Relaxed structures: P63/mmc NiSb(0001) on Pm-3n V3Ge(111)

3 cells of NiSb(0001) on 1 of V3Ge(111), with [01-10] along [10-1]; the film is strained by −1.4% and −1.4% in the plane and +1.6% along its normal. The learned potential PET-MAD placed the film on the substrate, for up to three pairs of terminations. DFT then relaxed up to 6 Å on each side of the interface, with the rest of the substrate held and the rest of the film rigid, and the same atoms of each slab alone.

The interface (9 Ge, 15 Ni, 15 Sb and 27 V atoms), relaxed in r2SCAN+rVV10:
66
Lattice="6.6889 0 0 -3.3445 5.7928 0 0 0 38.4" pbc="T T F"
Ge 3.335 5.79 7.157
V 4.091 0.483 7.834
V 1.71 1.997 7.833
V 4.218 3.307 7.832
Ge -0.004 3.861 8.502
V 1.689 0.102 9.068
V 5.751 1.415 9.07
V 2.582 4.275 9.07
Ge 3.341 1.931 9.866
V 0.837 2.383 10.462
V -1.704 3.874 10.464
V 0.858 5.33 10.463
Ge 6.686 0 11.13
V 2.495 0.468 11.832
V 5.034 1.928 11.829
V 2.502 3.397 11.831
Ge 0 3.862 12.487
V 5.017 0 13.17
V 0.836 1.448 13.17
V -2.508 4.345 13.17
Ge 3.345 1.933 13.872
V -0.843 2.395 14.524
V 1.694 3.868 14.525
V -0.847 5.329 14.523
Ge 0.001 0.001 15.2
V 4.206 0.489 15.924
V 1.659 1.906 15.921
V 4.164 3.402 15.925
Ge -0.001 3.864 16.509
V -0.819 1.46 17.261
V 2.49 4.36 17.262
V -1.673 5.78 17.264
Ge 3.343 1.935 17.949
V 0.811 2.461 18.514
V -1.625 3.865 18.51
V 0.806 5.268 18.513
Sb 6.685 0.003 19.689
Ni 2.404 0.36 19.792
Ni 5.178 1.911 19.789
Ni 2.454 3.533 19.788
Sb 0.001 3.866 20.873
Sb 3.345 1.937 21.427
Ni -1.057 2.019 22.414
Ni 2.135 3.878 22.414
Ni -1.069 5.709 22.418
Sb 4.508 0.014 23.673
Sb 1.103 1.898 23.671
Sb -2.253 3.902 23.67
Ni 2.236 0.01 24.978
Ni -1.109 1.941 24.978
Ni 2.236 3.872 24.978
Sb 0.006 0.01 26.274
Sb 3.35 1.941 26.274
Sb 0.006 3.872 26.274
Ni 2.237 0.01 27.532
Ni -1.108 1.942 27.532
Ni 2.237 3.872 27.532
Sb 4.467 0.011 28.892
Sb 1.123 1.942 28.892
Sb -2.222 3.873 28.892
Ni 2.238 0.01 30.09
Ni -1.107 1.941 30.09
Ni 2.238 3.872 30.09
Sb 0.007 0.009 31.359
Sb 3.352 1.94 31.359
Sb 0.007 3.871 31.359

The strained slab of P63/mmc NiSb(0001) alone (15 Ni and 15 Sb atoms), relaxed in r2SCAN+rVV10:
30
Lattice="6.6889 0 0 -3.3445 5.7928 0 0 0 25.6" pbc="T T F"
Ni 5.579 1.908 7.089
Ni 2.235 3.839 7.089
Ni -1.11 5.77 7.089
Sb 3.352 1.912 8.081
Sb 0.007 3.843 8.081
Sb 3.352 5.774 8.081
Ni -1.105 1.917 9.581
Ni 2.24 3.848 9.581
Ni -1.105 5.778 9.581
Sb 1.127 1.919 10.787
Sb -2.218 3.85 10.787
Sb 1.127 5.781 10.787
Ni -1.099 1.926 12.097
Ni 2.245 3.857 12.097
Ni -1.099 5.788 12.097
Sb 3.36 1.926 13.392
Sb 0.015 3.857 13.392
Sb -3.329 5.788 13.392
Ni -1.098 1.927 14.651
Ni 2.246 3.857 14.651
Ni -1.098 5.788 14.651
Sb 1.132 1.927 16.01
Sb -2.212 3.858 16.01
Sb 1.132 5.789 16.01
Ni -1.097 1.926 17.208
Ni 2.247 3.857 17.208
Ni -1.097 5.788 17.208
Sb 3.361 1.925 18.478
Sb 0.017 3.856 18.478
Sb -3.328 5.787 18.478

The interface (9 Ge, 15 Ni, 15 Sb and 27 V atoms), relaxed in r2SCAN+rVV10:
66
Lattice="6.6889 0 0 -3.3445 5.7928 0 0 0 38.4" pbc="T T F"
V 4.018 0.544 7.41
V 1.8 2.017 7.412
V 4.191 3.204 7.41
Ge -0.006 3.858 7.913
V 1.689 0.103 8.565
V 5.749 1.416 8.568
V 2.584 4.271 8.565
Ge 3.341 1.928 9.466
V 0.805 2.376 9.924
V -1.694 3.905 9.923
V 0.881 5.302 9.923
Ge 3.342 5.792 10.642
V 5.051 1.931 11.348
V 2.49 3.409 11.349
V 2.49 0.45 11.351
Ge -0.001 3.861 11.976
V 5.017 0 12.666
V 0.836 1.448 12.666
V -2.508 4.345 12.666
Ge 3.345 1.931 13.361
V -0.841 2.399 14.033
V 1.687 3.866 14.033
V -0.848 5.322 14.034
Ge 6.688 0 14.724
V 4.186 0.464 15.395
V 1.653 1.935 15.394
V 4.191 3.394 15.395
Ge -0.001 3.862 16.03
V -0.828 1.51 16.757
V 2.448 4.324 16.757
V -1.625 5.757 16.757
Ge 3.344 1.931 17.416
V 0.874 2.497 18.074
V -1.62 3.789 18.073
V 0.746 5.301 18.076
Ge 0 0.001 18.562
Ni 2.184 0.169 19.46
Ni 5.452 1.811 19.46
Ni 2.403 3.814 19.456
Sb 1.095 2.002 20.803
Sb -2.156 3.845 20.804
Sb 1.068 5.741 20.802
Ni -1.088 1.915 22.096
Ni 2.224 3.887 22.094
Ni -1.136 5.77 22.095
Sb 3.343 1.925 23.348
Sb -0.001 3.856 23.416
Sb 3.343 5.786 23.398
Ni 2.231 0.001 24.678
Ni -1.113 1.932 24.678
Ni 2.231 3.863 24.678
Sb 4.461 0.001 25.974
Sb 1.116 1.932 25.974
Sb -2.228 3.863 25.974
Ni 2.232 0.001 27.232
Ni -1.112 1.932 27.232
Ni 2.232 3.863 27.232
Sb 0.004 0.002 28.591
Sb 3.348 1.933 28.591
Sb 0.004 3.864 28.591
Ni 2.232 0.003 29.79
Ni -1.112 1.933 29.79
Ni 2.232 3.864 29.79
Sb 4.46 0.002 31.059
Sb 1.116 1.933 31.059
Sb -2.228 3.864 31.059

The interface (9 Ge, 15 Ni, 15 Sb and 27 V atoms), relaxed in r2SCAN+rVV10:
66
Lattice="6.6889 0 0 -3.3445 5.7928 0 0 0 38.4" pbc="T T F"
Ge 3.335 5.79 7.044
V 4.091 0.483 7.722
V 1.71 1.997 7.72
V 4.218 3.307 7.719
Ge -0.004 3.861 8.389
V 1.689 0.102 8.955
V 5.751 1.415 8.957
V 2.582 4.275 8.957
Ge 3.341 1.931 9.754
V 0.837 2.383 10.349
V 0.858 5.33 10.35
V -1.704 3.874 10.351
Ge 6.686 0 11.018
V 2.495 0.468 11.719
V 5.034 1.928 11.717
V 2.502 3.397 11.719
Ge 0 3.862 12.374
V 5.017 0 13.057
V 0.836 1.448 13.057
V -2.508 4.345 13.057
Ge 3.346 1.932 13.761
V -0.822 2.398 14.449
V 1.681 3.884 14.445
V -0.86 5.311 14.444
Ge -0.001 0.002 15.097
V 4.226 0.444 15.749
V 1.619 1.908 15.747
V 4.188 3.44 15.747
Ge 0 3.862 16.519
V -0.801 1.44 17.221
V 2.505 4.384 17.223
V -1.703 5.773 17.221
Ge 3.346 1.932 17.557
V 0.841 5.447 18.449
V 0.96 2.343 18.454
V -1.791 3.798 18.451
Sb 2.111 0.085 20.009
Sb 5.569 1.785 20.008
Sb 2.365 3.933 20.012
Ni 4.432 0.005 21.257
Ni 1.135 1.964 21.255
Ni -2.207 3.838 21.255
Sb 0.005 3.867 22.537
Sb 0.007 0.007 22.602
Sb 3.35 1.938 22.609
Ni 1.108 1.956 23.852
Ni -2.203 3.87 23.852
Ni 1.111 5.779 23.852
Sb 2.233 0.004 25.157
Sb -1.112 1.935 25.157
Sb 2.233 3.865 25.157
Ni 4.463 0.004 26.452
Ni 1.118 1.935 26.452
Ni -2.227 3.865 26.452
Sb 0.004 0.004 27.739
Sb 3.348 1.935 27.739
Sb 0.004 3.866 27.739
Ni 4.464 0.005 28.98
Ni 1.119 1.936 28.98
Ni -2.225 3.867 28.98
Sb 2.23 0.002 30.438
Sb -1.115 1.933 30.438
Sb 2.23 3.863 30.438
Ni 4.459 0.001 31.427
Ni 1.115 1.931 31.427
Ni -2.229 3.862 31.427

The strained slab of P63/mmc NiSb(0001) alone (15 Ni and 15 Sb atoms), relaxed in r2SCAN+rVV10:
30
Lattice="6.6889 0 0 -3.3445 5.7928 0 0 0 25.6" pbc="T T F"
Sb 2.241 0.013 7.064
Sb -1.103 1.944 7.064
Sb 2.241 3.874 7.064
Ni 4.47 0.011 8.38
Ni 1.125 1.942 8.38
Ni -2.219 3.873 8.38
Sb 0.011 0.011 9.537
Sb 3.355 1.942 9.537
Sb 0.011 3.873 9.537
Ni 4.469 0.01 10.962
Ni 1.125 1.941 10.962
Ni -2.22 3.872 10.962
Sb 2.236 0.004 12.207
Sb -1.109 1.935 12.207
Sb 2.236 3.866 12.207
Ni 4.465 0.004 13.502
Ni 1.121 1.935 13.502
Ni -2.224 3.866 13.502
Sb 0.007 0.005 14.789
Sb 3.351 1.936 14.789
Sb 0.007 3.867 14.789
Ni 4.467 0.005 16.03
Ni 1.122 1.936 16.03
Ni -2.222 3.867 16.03
Sb 2.233 0.002 17.488
Sb -1.112 1.933 17.488
Sb 2.233 3.864 17.488
Ni 4.462 0.001 18.477
Ni 1.118 1.932 18.477
Ni -2.227 3.862 18.477
